Relaxed structures: amorphous SiO2/HfO2 with an oxide layer of 75% Sr and 25% P

Each slab has the added oxide between SiO2 below and HfO2 above. Learned potentials melted, quenched and relaxed it. DFT then relaxed only its middle, for up to 12 steps.

A slab (Hf24O107P2Si24Sr6), relaxed in r2SCAN:
163
Lattice="10.5 0 0 0 10.5 0 0 0 29" pbc="T T F"
O 8.038 7.598 5.116
O 9.515 9.741 5.139
O 1.297 8.131 5.201
O 1.614 5.299 5.319
O 1.598 0.231 5.366
O 8.597 4.931 5.501
O 2.584 2.646 5.615
O 6.602 9.758 5.595
Si 8.099 9.102 5.746
Si 0.568 9.525 5.699
Si 1.216 6.733 6.042
O 4.185 0.449 6.077
O 0.085 3.268 6.113
Si 1.607 3.85 6.123
Si 8.619 6.443 6.08
Si 2.69 1.112 6.198
O 10.165 6.702 6.481
Si 9.147 3.828 6.577
O 7.977 2.748 6.743
Si 5.559 10.349 6.735
O 0.426 9.484 7.325
O 2.138 6.81 7.377
O 8.351 9.051 7.358
O 6.371 1.012 7.482
O 7.773 6.522 7.453
O 2.039 4.202 7.642
O 2.243 1.185 7.768
O 9.152 0.88 7.943
Si 7.746 1.691 7.938
O 5.19 9.317 7.966
O 9.245 4.48 8.085
Si 9.56 9.828 8.113
Si 2.451 5.575 8.39
Si 8.066 5.465 8.633
O 4.051 5.562 8.635
O 6.657 4.666 8.712
Si 2.617 1.082 9.327
O 7.551 2.239 9.472
Si 5.374 5.279 9.497
Si 5.157 9.706 9.562
O 3.82 0.084 9.667
O 9.747 9.478 9.676
O 1.603 5.806 9.76
O 3.141 2.51 9.91
O 6.569 10.437 9.908
O 8.63 5.967 10.014
O 1.293 0.571 10.088
O 5.973 6.593 10.153
O 1.551 8.406 10.363
Si 6.874 1.332 10.645
Si 0.591 9.682 10.579
O 4.966 4.309 10.715
O 5.057 8.736 10.863
Si 4.237 2.923 11.03
Si 1.391 6.885 11.013
O 5.462 1.88 11.219
Si 6.072 7.564 11.448
Si 8.715 6.619 11.507
O 7.687 7.897 11.54
O 10.331 6.832 11.584
O 7.924 1.217 11.858
O 0.267 9.854 12.143
O 2.396 6.65 12.181
Sr 9.835 3.772 12.316
O 3.504 3.179 12.421
O 8.277 5.508 12.577
O 5.484 7.041 12.817
O 1.837 1.259 13.072
Sr 3.496 8.321 13.353
Si 0.592 0.239 13.479
Si 8.156 1.38 13.477
Si 2.434 2.711 13.535
O 9.768 1.191 13.661
O 1.207 3.736 13.806
Sr 6.077 4.891 13.796
O 7.894 2.909 13.854
O 7.382 0.213 14.302
O 4.887 10.299 14.308
O 1.062 9.859 14.701
O 3.231 2.713 14.93
P 6.088 0.007 15.218
O 3.214 5.556 15.847
O 2.93 8.095 15.793
Sr 3.062 0.485 15.901
Hf 1.77 3.875 15.98
O 6.327 9.237 16.046
O 5.947 1.293 16.051
Sr 8.713 3.775 16.064
O 6.605 5.062 16.078
O 0.846 2.143 16.361
O 0.326 5.163 16.358
P 3.244 6.865 16.619
Sr 0.525 8.788 16.961
O 4.575 7.026 17.396
O 2.183 6.831 17.809
O 4.717 3.432 17.878
Hf 6.008 5.09 17.929
O 4.604 10.469 17.915
O 1.98 0.14 17.995
O 7.278 3.355 18.018
O 2.065 3.797 18.015
O 6.996 7.014 18.112
Hf 6.044 8.851 18.117
O 9.872 0.017 18.184
O 7.136 0.063 18.156
Hf 5.834 1.719 18.248
O 9.971 3.525 18.193
Hf 0.589 1.657 18.377
O 9.927 7.121 18.353
Hf 0.504 5.341 18.476
Hf 3.396 3.566 19.52
O 4.442 5.365 19.509
Hf 3.259 10.45 19.516
Hf 8.487 0.175 19.605
Hf 8.548 3.481 19.645
Hf 8.381 6.858 19.581
O 4.629 8.628 19.605
O 4.434 1.745 19.731
Hf 3.321 7.069 19.653
O 7.135 5.179 19.926
O 1.931 1.817 19.981
O 7.133 1.771 20.026
O 9.69 1.793 19.959
O 9.636 5.223 19.971
O 1.909 5.369 20.046
O 7.528 8.772 19.953
O 2.064 8.73 20.05
O 3.109 0.016 21.697
O 8.359 0.015 21.702
O 3.106 3.516 21.7
O 8.358 3.515 21.703
O 3.109 7.016 21.696
O 8.361 7.014 21.702
O 0.58 0.015 21.89
O 5.831 0.016 21.894
O 0.579 3.516 21.894
O 5.829 3.514 21.893
O 0.58 7.016 21.893
O 5.833 7.014 21.893
Hf 1.695 1.767 22.181
Hf 6.946 1.766 22.186
Hf 1.694 5.267 22.18
Hf 6.946 5.264 22.184
Hf 1.696 8.766 22.178
Hf 6.947 8.765 22.183
Hf 4.359 0.014 23.283
Hf 9.612 0.014 23.285
Hf 4.358 3.513 23.284
Hf 9.609 3.515 23.288
Hf 4.359 7.014 23.281
Hf 9.61 7.015 23.286
O 0.257 1.764 23.707
O 3.063 1.767 23.656
O 5.506 1.764 23.711
O 8.315 1.767 23.661
O 0.256 5.266 23.709
O 3.062 5.27 23.655
O 5.504 5.263 23.706
O 8.313 5.267 23.66
O 0.257 8.766 23.706
O 3.064 8.769 23.653
O 5.506 8.764 23.706
O 8.315 8.768 23.659

A slab (Hf24O107P2Si24Sr6), relaxed in r2SCAN:
163
Lattice="10.5 0 0 0 10.5 0 0 0 29" pbc="T T F"
O 6.117 7.909 5.118
O 3.55 8.438 5.056
O 8.722 7.001 5.289
O 0.806 8.001 5.25
O 2.307 5.9 5.497
O 5.354 0.035 5.715
Si 2.321 7.546 5.678
Si 4.986 8.916 5.743
O 6.654 5.325 5.758
Si 7.18 6.887 5.848
O 6.625 2.439 6.12
Si 10.06 7.42 6.154
Si 6.469 0.862 6.64
O 7.717 10.283 6.584
O 0.992 3.598 6.691
Si 6.401 3.985 6.701
Si 1.484 5.181 6.746
O 0.138 6.085 6.915
O 9.618 8.591 7.206
O 4.889 4.062 7.27
O 7.299 7.582 7.334
O 2.421 7.739 7.293
O 4.834 8.659 7.349
Si 8.091 9.01 7.571
O 7.447 4.266 7.9
Si 1.266 2.675 8.026
O 2.571 5.163 7.972
O 0.709 1.144 8.138
Si 3.432 8.661 8.143
O 2.777 10.134 8.136
O 2.889 2.609 8.217
O 6.251 1.048 8.265
Si 3.678 4.028 8.337
Si 1.628 0.203 9.107
O 7.614 9.463 9.093
O 0.631 3.51 9.261
Si 7.472 4.869 9.425
O 8.948 5.538 9.528
Si 6.8 0.321 9.575
O 3.803 8.242 9.648
O 4.102 3.999 9.897
O 6.338 5.836 9.909
O 0.706 9.722 9.975
O 2.602 0.945 10.173
O 5.431 10.473 10.386
O 7.546 3.605 10.542
O 7.83 1.049 10.572
O 9.929 7.635 10.585
Si 3.944 0.509 10.937
Si 0.59 3.642 10.871
Si 9.458 6.125 10.955
Sr 6.627 7.845 11.135
Si 0.566 8.602 11.158
Si 8.336 2.421 11.303
O 9.941 2.564 11.323
O 1.909 7.721 11.282
Si 3.454 8.152 11.262
Si 3.663 3.475 11.384
O 0.176 5.119 11.393
O 2.039 3.326 11.5
O 4.316 1.918 11.663
O 3.553 9.732 11.847
O 4.435 7.211 12.022
O 8.324 6.283 12.054
O 4.294 4.342 12.517
O 0.238 9.166 12.63
O 7.796 2.422 12.845
Sr 6.605 4.891 12.83
O 6.176 9.033 13.473
Sr 5.514 1.019 13.726
Sr 3.375 5.97 14.081
O 1.304 7.128 14.15
Si 0.561 8.54 14.139
O 5.759 6.645 14.446
Si 8.353 2.669 14.482
P 5.684 8.179 14.649
O 9.749 1.92 14.735
O 8.31 4.265 14.712
O 9.607 8.213 14.845
O 4.193 8.56 14.973
O 1.282 9.737 14.999
O 2.778 1.645 15.174
O 7.037 2.039 15.203
O 4.401 3.604 15.192
Sr 10.371 5.563 15.469
O 1.973 4.084 15.689
P 3.122 3.019 15.807
O 6.588 8.465 15.874
O 5.043 0.484 16.033
Hf 3.193 10.169 16.056
O 8.394 0.067 16.185
Hf 10.412 0.696 16.269
Hf 8.547 8.505 16.468
Sr 6.168 4.677 16.639
Hf 6.729 0.901 16.963
O 1.721 0.255 17.301
O 3.26 2.855 17.353
O 10.054 2.104 17.549
O 9.069 6.787 17.465
O 3.887 5.703 17.646
O 10.035 9.492 17.555
O 7.041 2.685 17.728
O 1.092 6.103 17.651
O 3.697 9.333 17.834
Hf 2.319 4.556 18.123
O 6.486 6.457 18.216
O 7.467 9.121 18.298
O 5.829 0.779 18.95
Si 7.101 7.676 19.016
Hf 1.878 9.635 19.045
Hf 10.257 6.334 19.073
O 0.453 4.265 19.268
Hf 9.965 2.516 19.48
O 5.637 4.326 19.509
Hf 4.648 6.088 19.454
O 0.466 8.168 19.549
Hf 4.761 9.671 19.539
Hf 9.374 9.665 19.477
O 0.412 0.49 19.655
Hf 6.565 2.684 19.656
O 8.383 0.942 19.932
O 8.348 3.754 19.898
O 3.087 4.705 19.92
O 8.475 7.606 19.932
O 3.253 7.982 19.933
O 3.174 0.366 19.975
O 5.844 7.949 19.999
O 4.493 2.534 21.609
O 9.742 2.531 21.607
O 4.494 6.023 21.607
O 9.742 6.028 21.607
O 4.496 9.524 21.603
O 9.748 9.526 21.607
O 1.963 2.527 21.798
O 7.213 2.528 21.801
O 1.964 6.026 21.798
O 7.215 6.026 21.803
O 1.968 9.527 21.805
O 7.219 9.525 21.796
Hf 3.08 0.778 22.088
Hf 8.331 0.778 22.083
Hf 3.083 4.277 22.09
Hf 8.332 4.277 22.09
Hf 3.083 7.775 22.085
Hf 8.335 7.776 22.089
Hf 0.494 2.527 23.192
Hf 5.745 2.526 23.194
Hf 0.496 6.026 23.192
Hf 5.745 6.025 23.195
Hf 0.495 9.525 23.194
Hf 5.748 9.524 23.187
O 1.639 0.778 23.617
O 4.448 0.779 23.559
O 6.89 0.774 23.608
O 9.696 0.78 23.56
O 1.643 4.274 23.615
O 4.449 4.284 23.568
O 6.894 4.273 23.619
O 9.7 4.284 23.565
O 1.645 7.774 23.615
O 4.452 7.777 23.558
O 6.895 7.778 23.616
O 9.702 7.778 23.564

A slab (Hf24O107P2Si24Sr6), relaxed in r2SCAN:
163
Lattice="10.5 0 0 0 10.5 0 0 0 29" pbc="T T F"
O 10.174 3.996 5.028
O 0.719 6.55 5.096
O 10.313 9.225 5.188
O 7.575 3.194 5.33
O 9.475 1.37 5.419
O 2.319 4.42 5.406
O 6.128 1.006 5.506
Si 9.132 2.937 5.736
O 4.923 3.544 5.68
Si 0.816 5 5.66
Si 0.765 8.012 5.799
O 4.152 6.164 5.948
O 2.261 8.677 5.859
Si 6.217 2.586 6.007
Si 10.264 0.127 6.073
O 5.412 8.695 6.082
Si 3.755 4.588 6.179
O 3.888 0.28 6.259
O 1.303 0.606 6.289
Si 5.433 10.312 6.4
Si 2.505 10.096 6.662
Si 4.936 7.294 6.825
O 9.269 3.171 7.34
O 0.504 5.069 7.258
O 6.242 6.45 7.272
O 0.287 7.834 7.344
O 9.679 10.195 7.536
O 6.409 2.52 7.632
O 3.454 4.271 7.743
O 8.171 8.088 7.693
O 6.099 10.469 7.883
Si 9.75 4.507 8.125
O 4.032 7.667 8.129
Si 9.619 8.668 8.093
O 8.523 5.543 8.252
Si 7.463 6.754 8.265
O 2.544 9.824 8.254
Si 6.594 1.3 8.693
Si 3.283 8.648 9.145
Si 3.454 4.22 9.354
O 7.956 1.232 9.6
O 10.241 4.228 9.602
O 6.76 7.222 9.691
O 9.969 8.444 9.665
O 5.49 1.474 9.821
O 3.255 2.698 9.855
O 4.819 4.894 9.937
O 2.107 7.904 9.95
O 2.215 5.022 10.042
O 4.529 8.897 10.17
Si 6.022 8.371 10.575
Si 0.755 4.867 10.668
Si 0.664 7.949 10.664
O 6.966 9.655 10.671
Si 4.303 1.897 10.828
Si 7.854 0.428 11.026
O 7.273 4.529 11.091
O 0.307 6.39 11.146
Si 5.716 4.503 11.252
O 9.284 10.478 11.511
O 3.776 0.667 11.623
O 5.063 3.069 11.745
O 0.452 3.8 11.872
O 0.832 8.99 11.895
O 5.851 7.943 12.132
O 7.195 1.223 12.342
O 5.279 5.436 12.586
Si 10.368 10.116 12.666
O 0.598 1.094 12.803
Si 1.114 2.62 12.847
O 2.65 2.769 12.882
Sr 8.58 4.727 12.931
Si 5.818 6.823 13.347
Sr 4.155 9.756 13.283
P 7.096 1.587 13.871
O 6.95 3.095 14.011
Sr 4.363 3.606 14.016
O 7.285 6.568 13.972
O 9.881 9.418 13.991
O 0.441 3.302 14.256
O 4.654 7.37 14.315
O 5.829 0.866 14.421
O 8.355 1.092 14.588
O 2.174 5.202 14.581
P 1.409 4.068 15.227
Sr 8.767 8.106 15.558
O 3.544 0.164 15.745
O 2.476 3.087 15.772
Sr 2.76 7.242 15.766
O 0.429 1.13 16.238
O 0.46 4.571 16.303
O 6.466 9.044 16.476
Hf 5.445 0.334 16.615
Hf 8.979 1.113 16.586
O 0.626 7.904 16.71
Hf 2.255 1.275 16.842
O 6.935 1.644 16.854
Sr 5.956 3.957 17.589
O 8.957 9.925 17.601
O 4.294 2.032 17.673
O 4.221 6.517 17.696
O 6.93 6.158 17.803
O 9.244 2.689 17.881
Hf 5.83 7.844 18.007
O 4.653 9.576 18.072
O 9.557 5.91 18.173
Hf 0.229 4.106 18.309
O 1.769 2.863 18.445
Hf 0.504 7.355 18.516
O 2.28 0.413 18.689
O 1.61 5.616 18.741
O 2.183 7.979 19.438
O 7.257 8.065 19.43
O 7.218 0.807 19.54
Hf 3.422 2.389 19.476
Hf 8.095 6.063 19.482
Hf 3.39 6.187 19.498
O 7.259 4.181 19.572
Hf 3.415 9.598 19.61
Hf 8.479 9.779 19.579
Hf 8.325 2.431 19.719
O 4.217 4.272 19.807
O 4.658 7.755 20.026
O 9.746 7.934 20
O 9.734 0.842 20.118
O 9.849 4.139 20.106
O 4.429 0.81 20.18
O 3.334 2.567 21.713
O 8.585 2.569 21.718
O 3.326 6.053 21.716
O 8.576 6.053 21.718
O 3.333 9.557 21.715
O 8.585 9.556 21.716
O 0.609 2.558 21.908
O 5.86 2.562 21.911
O 0.602 6.055 21.912
O 5.852 6.061 21.917
O 0.609 9.553 21.904
O 5.855 9.558 21.912
Hf 4.744 0.811 22.2
Hf 9.995 0.805 22.198
Hf 4.739 4.309 22.203
Hf 9.985 4.305 22.204
Hf 4.739 7.808 22.203
Hf 9.99 7.804 22.2
Hf 2.076 2.558 23.296
Hf 7.327 2.561 23.3
Hf 2.071 6.053 23.3
Hf 7.322 6.058 23.304
Hf 2.075 9.554 23.296
Hf 7.325 9.558 23.298
O 0.928 0.804 23.723
O 3.367 0.81 23.664
O 6.178 0.809 23.726
O 8.618 0.81 23.665
O 0.921 4.305 23.73
O 3.362 4.307 23.674
O 6.171 4.309 23.732
O 8.612 4.309 23.679
O 0.924 7.806 23.728
O 3.363 7.806 23.671
O 6.174 7.813 23.733
O 8.615 7.806 23.669

A slab (Hf24O107P2Si24Sr6), relaxed in r2SCAN:
163
Lattice="10.5 0 0 0 10.5 0 0 0 30" pbc="T T F"
O 3.506 0.895 5.401
O 6.03 0.002 5.529
O 8.492 1.073 5.629
O 0.724 1.404 5.552
O 3.828 8.836 5.84
Si 4.524 10.298 6.065
Si 2.151 1.126 6.284
Si 9.848 1.529 6.409
O 1.508 7.546 6.402
Si 7.138 0.727 6.474
O 4.62 3.964 6.514
O 7.426 4.479 6.458
O 1.972 4.996 6.611
O 9.909 5.659 6.692
O 9.697 3.078 6.815
Si 2.565 8.672 6.885
O 6.497 2.115 7.045
O 1.912 10.171 7.006
Si 6.124 3.7 7.117
Si 0.924 6.165 7.076
O 2.488 2.455 7.18
Si 3.104 3.962 7.181
Si 8.919 4.444 7.163
O 4.598 0.019 7.703
O 9.974 0.565 7.722
O 7.571 10.186 7.658
O 3.237 8.404 8.359
Si 8.942 10.105 8.54
O 3.309 4.565 8.646
O 0.801 6.593 8.645
O 6.092 4.233 8.66
O 8.658 4.427 8.782
O 9.435 8.549 8.775
Si 4.135 9.627 8.987
Si 2.346 5.441 9.633
Si 7.351 4.111 9.665
Si 10.426 7.761 9.761
O 5.343 9.021 9.935
O 8.593 0.185 9.991
O 3.07 10.308 9.988
O 7.378 2.565 10.075
O 3.158 6.641 10.239
O 0.891 8.869 10.452
O 1.399 4.725 10.668
O 9.659 6.752 10.708
O 7.295 5.263 10.757
Si 8.385 1.547 10.868
Si 2.16 9.671 11.188
O 7.413 7.803 11.289
O 9.709 2.202 11.359
Si 5.937 8.438 11.386
Si 8.229 6.38 11.521
Si 3.438 6.991 11.831
O 4.653 1.308 11.945
O 2.725 3.074 12.03
O 5.019 7.207 11.951
O 2.793 8.456 12.063
O 2.084 0.451 12.194
O 7.429 1.191 12.175
Si 1.846 4.414 12.272
O 5.89 9.61 12.507
Si 3.179 1.634 12.591
O 2.849 5.714 12.622
Si 5.977 0.725 12.714
O 8.574 5.77 12.917
O 0.728 4.33 13.364
Sr 9.258 2.795 13.557
O 5.905 1.271 14.235
O 3.378 1.763 14.192
Sr 9.971 6.037 14.764
O 0.35 8.266 15.029
Si 4.726 2.045 15.154
O 2.814 7.608 15.169
O 10.185 1.325 15.423
O 7.781 7.038 15.378
O 8.087 9.657 15.446
O 5.058 3.576 15.517
O 9.495 3.806 15.898
P 1.537 8.004 15.912
P 7.656 8.345 16.139
Sr 4.19 9.452 16.093
Si 0.052 2.655 16.342
Sr 3.107 5.104 16.328
O 4.541 1.191 16.478
Sr 6.851 5.043 16.593
O 1.544 3.193 16.708
O 6.252 8.463 16.728
O 1.798 9.207 16.884
Hf 9.406 10.477 16.925
O 1.262 6.857 16.968
O 8.77 8.326 17.263
O 4.839 6.255 17.402
O 8.047 0.965 17.849
O 10.38 1.8 17.777
Sr 5.098 2.388 18.446
O 3.276 3.994 18.711
O 7.266 6.357 18.662
O 3.763 8.969 18.722
O 10.304 9.553 18.723
O 7.232 3.642 18.777
Hf 5.374 7.499 18.771
Hf 1.673 8.095 18.811
Hf 1.606 2.786 18.888
O 10.307 4.067 18.88
O 6.959 8.857 19.147
Hf 8.88 2.474 19.167
O 2.825 1.245 19.289
Hf 8.683 7.719 19.317
O 0.12 6.95 19.494
O 2.757 6.666 19.625
O 5.351 0.863 20.159
O 0.321 1.783 20.175
O 5.308 6.233 20.333
Hf 3.659 10.241 20.345
Hf 3.587 5.028 20.412
Hf 6.971 4.982 20.351
O 8.475 0.988 20.485
Hf 10.331 5.171 20.501
Hf 6.883 10.225 20.539
Hf 10.345 10.446 20.53
O 1.7 9.285 20.678
O 1.698 4.063 20.825
O 8.582 6.249 20.763
O 8.741 3.739 20.93
O 5.243 3.792 20.898
O 5.188 8.971 21.02
O 8.794 8.995 20.963
O 3.455 4.949 22.583
O 6.96 4.948 22.579
O 10.47 4.948 22.583
O 3.464 10.197 22.591
O 6.968 10.198 22.592
O 10.469 10.199 22.587
O 3.467 2.421 22.783
O 6.971 2.423 22.78
O 10.47 2.422 22.785
O 3.463 7.672 22.784
O 6.965 7.672 22.775
O 10.463 7.673 22.778
Hf 1.718 3.539 23.071
Hf 5.217 3.538 23.065
Hf 8.721 3.537 23.067
Hf 1.713 8.79 23.071
Hf 5.215 8.79 23.075
Hf 8.716 8.79 23.071
Hf 3.469 0.952 24.174
Hf 6.97 0.955 24.174
Hf 10.47 0.951 24.175
Hf 3.461 6.2 24.168
Hf 6.962 6.202 24.163
Hf 10.463 6.204 24.168
O 1.714 4.91 24.545
O 5.21 4.909 24.534
O 8.714 4.911 24.535
O 1.716 10.159 24.546
O 5.218 10.159 24.547
O 8.723 10.159 24.544
O 1.72 2.101 24.601
O 5.221 2.102 24.594
O 8.719 2.102 24.601
O 5.215 7.349 24.596
O 1.71 7.352 24.598
O 8.711 7.352 24.595

A slab (Hf24O107P2Si24Sr6), relaxed in r2SCAN:
163
Lattice="10.5 0 0 0 10.5 0 0 0 29" pbc="T T F"
O 4.682 3.587 5.028
O 3.889 1.062 5.113
O 7.399 4.626 5.141
O 5.248 6.187 5.106
O 4.439 8.883 5.203
O 0.279 1.008 5.545
O 2.062 2.992 5.465
Si 5.783 4.693 5.524
O 9.86 3.636 5.717
Si 3.622 2.554 5.752
O 8.658 9.953 5.801
O 9.553 6.292 5.875
Si 5.192 7.603 5.901
Si 4.602 10.347 5.91
Si 0.587 2.57 6.037
Si 8.778 4.847 6.041
O 6.201 0.14 6.077
O 6.732 8.081 6.178
O 0.325 8.695 6.312
Si 10.162 10.208 6.343
Si 7.301 9.563 6.58
Si 10.303 7.266 6.966
O 5.727 4.439 7.116
O 4.367 7.405 7.271
O 3.867 2.398 7.371
O 4.069 10.345 7.455
O 8.222 4.952 7.588
O 1.017 6.368 7.582
O 0.714 2.523 7.653
O 10.142 0.188 7.897
O 9.318 7.638 8.21
O 7.586 9.566 8.183
Si 6.739 4.906 8.274
Si 4.22 1.172 8.397
Si 10.347 1.604 8.664
Si 4.479 6.776 8.744
O 3.21 5.745 8.923
O 5.986 6.183 8.909
O 8.914 2.285 9.02
O 5.67 1.31 9.122
Si 1.652 6.248 9.081
Si 8.555 8.686 9.186
O 6.838 3.86 9.488
O 3.196 0.998 9.629
O 1.692 7.788 9.643
O 4.321 7.973 9.803
O 0.658 1.548 10.031
O 0.772 5.206 10.007
Si 8.06 3.064 10.149
O 9.509 9.615 10.152
O 7.719 7.845 10.315
Si 6.081 0.97 10.655
Si 2.942 8.018 10.697
O 6.324 9.913 10.862
O 8.945 4.171 10.963
O 7.314 1.941 11.103
Si 3.324 0.593 11.193
Si 10.484 4.684 11.327
O 3.082 9.512 11.397
Si 0.747 1.742 11.623
Si 7.038 8.644 11.589
O 4.794 1.204 11.681
O 2.872 6.843 11.726
Si 9.714 9.654 11.784
O 0.579 3.314 12
O 2.244 1.367 12.085
O 10.192 0.664 12.23
O 0.242 8.508 12.271
O 10.337 5.853 12.442
O 8.255 9.371 12.434
O 6.228 7.699 12.566
Si 0.254 7.238 13.35
Sr 7.815 6.031 13.498
Sr 3.88 7.585 13.629
O 6.692 3.878 14.245
Sr 5.601 1.714 14.298
O 1.564 7.244 14.265
O 9.508 7.396 14.363
O 3.896 10.114 14.444
O 3.151 2.019 14.828
O 1.388 0.169 15.101
P 2.836 0.578 15.157
O 8.986 3.856 15.233
P 7.505 3.861 15.565
O 4.54 7.512 15.964
Sr 0.487 8.513 16.097
O 6.565 10.407 16.193
O 7.039 2.581 16.321
O 7.143 5.164 16.318
Hf 4.903 9.339 16.329
Sr 0.455 3.084 16.393
O 3.377 0.281 16.61
Hf 7.271 1.054 17.771
O 9.218 1.904 17.83
Sr 3.516 5.916 17.944
O 1.168 7.2 18.033
O 5.356 4.262 18.249
O 1.337 4.499 18.201
O 1.659 1.835 18.256
O 8.879 4.476 18.349
O 4.66 9.393 18.257
O 8.728 9.986 18.325
O 5.216 1.463 18.352
Hf 6.999 5.465 18.394
O 1.543 9.802 18.365
O 8.538 7.011 18.581
Hf 3.357 0.571 18.709
Hf 0.004 0.634 18.814
Hf 10.347 5.896 18.853
O 5.819 6.959 18.856
O 7.199 1.996 19.644
Hf 5.218 3.053 19.791
Hf 1.782 3.309 19.849
Hf 1.626 8.347 19.831
Hf 8.688 8.588 19.843
Hf 8.798 3.176 19.894
O 3.286 7.29 19.881
Hf 5 8.366 19.943
O 3.428 2.012 20.084
O 10.459 2.019 20.219
O 3.427 4.458 20.281
O 7.02 4.519 20.283
O 10.426 7.281 20.297
O 6.876 9.345 20.314
O 10.482 4.555 20.402
O 3.354 9.813 20.36
O 10.364 9.789 20.352
O 1.668 3.329 22.004
O 5.167 3.329 22.004
O 8.662 3.331 22.007
O 1.677 8.579 22.001
O 5.179 8.579 22.005
O 8.673 8.581 22.001
O 1.67 0.608 22.194
O 5.171 0.607 22.201
O 8.67 0.611 22.198
O 1.671 5.858 22.198
O 5.174 5.858 22.2
O 8.672 5.858 22.199
Hf 3.421 4.745 22.485
Hf 6.921 4.743 22.488
Hf 10.42 4.745 22.487
Hf 3.421 9.994 22.484
Hf 6.921 9.994 22.487
Hf 10.42 9.996 22.48
Hf 1.668 2.08 23.587
Hf 5.168 2.082 23.59
Hf 8.668 2.081 23.591
Hf 1.674 7.332 23.586
Hf 5.176 7.332 23.591
Hf 8.674 7.332 23.588
O 3.416 0.936 24.01
O 6.919 0.934 24.015
O 10.42 0.933 24.011
O 3.417 3.379 23.962
O 6.911 3.376 23.965
O 10.413 3.376 23.961
O 3.423 6.188 24.01
O 6.925 6.184 24.016
O 10.425 6.186 24.015
O 3.426 8.63 23.962
O 6.927 8.628 23.963
O 10.424 8.627 23.953

A slab (Hf24O107P2Si24Sr6), relaxed in r2SCAN:
163
Lattice="10.5 0 0 0 10.5 0 0 0 29" pbc="T T F"
O 6.337 0.711 5.123
O 6.951 3.549 5.054
O 4.456 2.57 5.424
O 8.089 6.135 5.379
O 9.718 8.455 5.436
Si 6.037 2.273 5.565
O 7.079 8.586 5.606
O 1.895 8.942 5.588
O 0.237 0.528 5.731
Si 7.242 4.876 6.026
Si 8.378 7.651 5.971
Si 0.393 9.435 6.03
Si 6.135 9.835 6.045
O 2.039 2.406 6.061
O 3.613 6.975 6.115
O 4.548 9.423 6.095
O 5.799 5.492 6.42
Si 3.227 8.515 6.443
Si 0.662 1.818 6.637
O 9.952 2.892 6.552
Si 3.451 2.865 6.68
O 3.433 4.455 6.962
Si 4.321 5.8 6.986
O 6.229 2.314 7.163
O 8.01 4.345 7.371
O 6.647 10.227 7.542
O 8.595 7.397 7.559
O 0.296 9.447 7.643
Si 8.977 3.139 7.834
O 2.76 8.645 8.017
O 3.767 2.085 8.097
Si 6.831 1.205 8.163
O 0.946 1.65 8.248
O 8.358 1.677 8.265
O 4.397 6.359 8.482
Si 1.286 8.733 8.704
O 0.512 7.299 8.881
Si 9.363 7.364 8.963
O 9.825 3.447 9.187
O 5.963 1.321 9.509
Si 4.398 1.8 9.566
Si 0.611 2.522 9.585
O 8.695 6.025 9.582
O 8.964 8.661 9.848
O 1.731 3.606 10.017
Si 4.634 6.242 10.091
O 1.305 9.506 10.085
O 3.602 0.592 10.303
O 6.042 5.357 10.264
O 4.42 3.046 10.593
O 3.233 5.666 10.703
Si 7.53 5.865 10.684
O 0.469 1.455 10.797
O 4.899 7.631 10.894
Si 2.058 4.654 11.219
O 7.281 7.35 11.289
Si 0.75 10.425 11.29
Si 8.762 8.691 11.486
O 8.346 5.049 11.839
O 0.676 5.32 11.755
O 7.303 9.506 11.85
Si 3.619 0.184 11.88
Si 5.994 8.378 11.933
O 9.875 9.892 11.938
O 9.638 7.415 12.091
Si 4.239 3.142 12.224
O 4.798 9.642 12.266
O 2.067 10.376 12.31
Si 9.751 5.823 12.425
O 2.763 3.832 12.454
O 4.067 1.54 12.73
O 5.428 3.745 13.044
Sr 6.597 0.932 13.296
O 6.162 7.707 13.499
O 9.583 5.535 13.964
Sr 7.158 5.063 14.236
O 8.083 2.482 14.425
O 8.226 8.946 14.52
P 6.81 8.486 14.82
O 5.863 9.666 14.997
O 5.894 1.985 15.497
Sr 3.394 2.396 15.584
P 7.356 2.355 15.764
Sr 0.58 5.747 15.756
O 6.743 7.424 15.922
Sr 3.562 9.076 15.854
Sr 10.182 9.745 16.029
O 2.087 0.456 16.277
O 2.069 4.104 16.347
O 7.44 3.779 16.411
O 1.57 7.81 16.359
O 8.048 1.29 16.659
O 3.32 2.33 18.027
O 8.388 9.274 17.965
O 8.343 5.93 18.067
O 3.142 9.278 18.149
O 5.829 9.352 18.102
O 0.698 2.316 18.169
O 0.567 5.796 18.159
O 3.083 5.936 18.178
O 5.814 5.885 18.158
O 0.575 9.482 18.223
Hf 2.018 0.622 18.324
O 6.178 2.348 18.319
Hf 2.028 4.091 18.318
Hf 7.101 0.452 18.375
Hf 7.061 4.291 18.415
Hf 1.887 7.594 18.408
Hf 7.149 7.598 18.375
O 8.7 3.902 19.515
O 8.692 0.754 19.566
Hf 9.753 5.841 19.64
Hf 4.61 2.345 19.674
Hf 4.461 5.894 19.701
Hf 4.509 9.326 19.711
Hf 9.746 9.364 19.678
Hf 10.017 2.345 19.752
O 3.47 4.067 19.848
O 3.458 0.619 19.855
O 8.609 7.622 19.864
O 3.373 7.628 19.997
O 5.983 0.523 20.135
O 0.688 4.112 20.142
O 0.612 7.601 20.079
O 5.948 7.625 20.088
O 0.705 0.608 20.172
O 5.966 4.169 20.154
O 4.791 2.358 21.809
O 10.043 2.358 21.802
O 4.792 5.858 21.809
O 10.043 5.859 21.803
O 4.793 9.357 21.808
O 10.043 9.357 21.804
O 2.07 2.353 22.004
O 7.318 2.353 22.004
O 2.07 5.853 22.002
O 7.319 5.854 22.003
O 2.071 9.353 22
O 7.321 9.352 22.004
Hf 0.958 0.603 22.288
Hf 6.207 0.602 22.293
Hf 0.958 4.103 22.287
Hf 6.206 4.103 22.293
Hf 0.957 7.603 22.286
Hf 6.207 7.603 22.293
Hf 3.543 2.352 23.393
Hf 8.795 2.353 23.388
Hf 3.542 5.852 23.393
Hf 8.794 5.853 23.389
Hf 3.542 9.351 23.392
Hf 8.795 9.351 23.39
O 2.398 0.603 23.815
O 4.838 0.605 23.765
O 7.65 0.603 23.816
O 10.09 0.607 23.76
O 2.397 4.104 23.815
O 4.839 4.105 23.767
O 7.65 4.103 23.815
O 10.09 4.104 23.759
O 2.397 7.603 23.814
O 4.838 7.606 23.767
O 7.649 7.602 23.817
O 10.091 7.606 23.761
